Relaxed surfaces of ZnPbF6 (R-3)

Miller indices refer to the conventional cell with roughly a = 5.1 Å, c = 14.0 Å. A slab's termination, or an adsorbate's site, needn't be the most stable one. Unless it was free, the lattice is the bulk crystal's, which may come from another functional.

A (2-1-16) slab (42 F, 7 Pb and 7 Zn atoms), relaxed in r2SCAN+rVV10:
56
Lattice="7.544 0 0 -3.3812 8.0679 0 0 0 27.8418" pbc="T T F"
F 5.826 2.544 7.147
F 4.821 5.489 7.252
F 3.118 3.416 8.224
Pb 5.227 3.945 8.43
F -0.237 4.514 8.75
Zn 1.406 3.624 8.933
F 0.748 1.825 9.019
F -1.417 7.187 9.043
F 5.448 2.39 9.889
F 4.625 5.021 10.141
F 3.301 7.862 10.124
Pb 1.168 0.312 10.414
Zn 4.952 0.614 10.519
F 3.086 1.214 10.624
F 1.907 4.096 10.748
F 0.885 6.794 10.788
F 0.515 1.615 11.906
F -0.701 4.503 11.865
F -1.899 7.002 11.954
Zn 4.944 5.142 12.085
Pb 1.16 5.335 12.258
F 4.234 3.313 12.431
F 5.314 0.642 12.469
F 3.127 5.948 12.501
F 1.485 3.755 13.576
F 2.628 1.175 13.668
F 0.446 6.588 13.738
Zn 0.782 1.908 13.921
Pb 4.554 1.908 13.921
F 5.28 5.296 14.104
F -1.065 2.641 14.174
F 0.078 0.061 14.266
F 2.599 5.936 15.341
F 4.873 0.504 15.411
F 3.793 3.175 15.372
Pb 4.566 6.549 15.584
Zn 0.782 6.742 15.757
F 1.048 2.201 15.936
F 0.081 4.882 15.887
F -1.117 7.381 15.977
F 4.841 5.091 17.054
F 3.819 7.789 17.093
F 6.021 2.603 17.218
Zn 4.155 3.203 17.323
Pb 0.395 3.505 17.427
F 2.425 4.023 17.718
F 1.101 6.864 17.7
F 3.659 1.427 17.953
F 0.815 1.992 18.822
F -0.401 4.698 18.799
Zn 0.157 0.193 18.909
F -1.581 7.371 19.092
Pb 0.499 7.94 19.411
F 5.989 0.4 19.618
F 0.905 6.395 20.59
F 3.281 1.272 20.695

A (11-26) slab (42 F, 7 Pb and 7 Zn atoms), relaxed in r2SCAN+rVV10:
56
Lattice="7.544 0 0 -3.3812 8.0679 0 0 0 28.922" pbc="T T F"
F 0.674 3.708 7.118
F 5.859 3.893 8.849
F -0.199 1.373 9.048
Pb 0.39 3.289 9.034
F -2.766 6.65 8.95
F 2.5 2.762 9.163
F 1.01 5.266 9.508
Zn 4.203 3.419 9.582
F 2.509 7.401 10.729
F 4.876 2.022 10.765
F 3.767 4.803 10.83
Pb 4.519 6.786 10.912
Zn 0.817 6.47 11.033
F 0.185 3.226 11.143
F -1.057 6.018 11.155
F 1.206 0.573 11.318
F 2.694 2.649 12.444
F 1.587 5.344 12.446
F 0.467 7.972 12.361
Zn 0.786 2.023 12.604
Pb 4.559 1.809 12.821
F 6.533 1.174 12.954
F 4.29 6.477 12.96
F 5.268 3.746 13.146
F 1.53 0.801 14.084
F 0.467 3.309 14.114
F -0.754 5.942 14.151
Pb 1.172 5.234 14.461
Zn 4.944 5.234 14.461
F 4.196 1.599 14.838
F 3.098 4.525 14.771
F 1.878 7.159 14.808
F 4.621 6.722 15.775
F 6.737 1.226 15.968
F 5.599 3.991 15.961
Pb 1.167 0.591 16.101
Zn 4.94 0.377 16.318
F 0.758 5.123 16.476
F -0.349 7.818 16.478
F 1.878 2.495 16.561
F 4.52 1.826 17.604
F 3.401 4.45 17.767
F 2.16 7.242 17.779
Zn 1.527 3.997 17.889
Pb 5.37 3.681 18.01
F -1.422 5.664 18.092
F 0.85 0.378 18.157
F -0.164 3.067 18.193
Zn -1.858 7.049 19.34
F 1.335 5.201 19.414
F -0.156 7.706 19.759
F 5.925 1.026 19.874
Pb 1.955 7.179 19.888
F 5.111 3.818 19.972
F 4.03 6.575 20.073
F 1.671 6.76 21.804

A (01-12) slab (30 F, 5 Pb and 5 Zn atoms), relaxed in r2SCAN+rVV10 with the first 14 atoms held:
40
Lattice="5.0505 0 0 0 5.6039 0 0 0 33.1739" pbc="T T F"
F 1.686 1.597 13.426
F 0.901 4.352 13.439
F 3.31 3.595 14.68
F 4.265 0.785 14.759
F 1.624 0.029 16
F 0.839 2.783 16.013
Zn 0 1.052 16.587
Pb 2.525 3.854 16.587
F 3.426 2.076 17.174
F 4.211 4.925 17.161
F 0.785 1.319 18.415
F 1.74 4.113 18.494
F 3.364 0.508 19.748
F 4.15 3.357 19.735
F 3.222 2.584 7.166
F 0.731 1.687 8.538
F 1.457 4.571 8.459
Pb 2.466 2.791 8.986
Zn 0 0.017 9.237
F 3.378 0.988 9.616
F 4.12 3.946 9.6
F 1.778 3.045 10.937
F 0.844 0.26 11.002
F 4.149 2.296 12.254
F 3.377 5.048 12.267
Zn 2.514 3.323 12.811
Pb 5.046 0.526 12.87
Pb 0.005 1.578 20.304
Zn 2.536 4.386 20.363
F 1.674 2.66 20.907
F 0.902 5.412 20.92
F 4.206 1.845 22.172
F 3.273 4.663 22.237
F 1.673 1.116 23.558
F 0.93 3.762 23.574
Zn 0 2.088 23.937
Pb 2.584 4.917 24.188
F 4.32 0.417 24.636
F 3.593 3.137 24.715
F 1.828 5.124 26.008
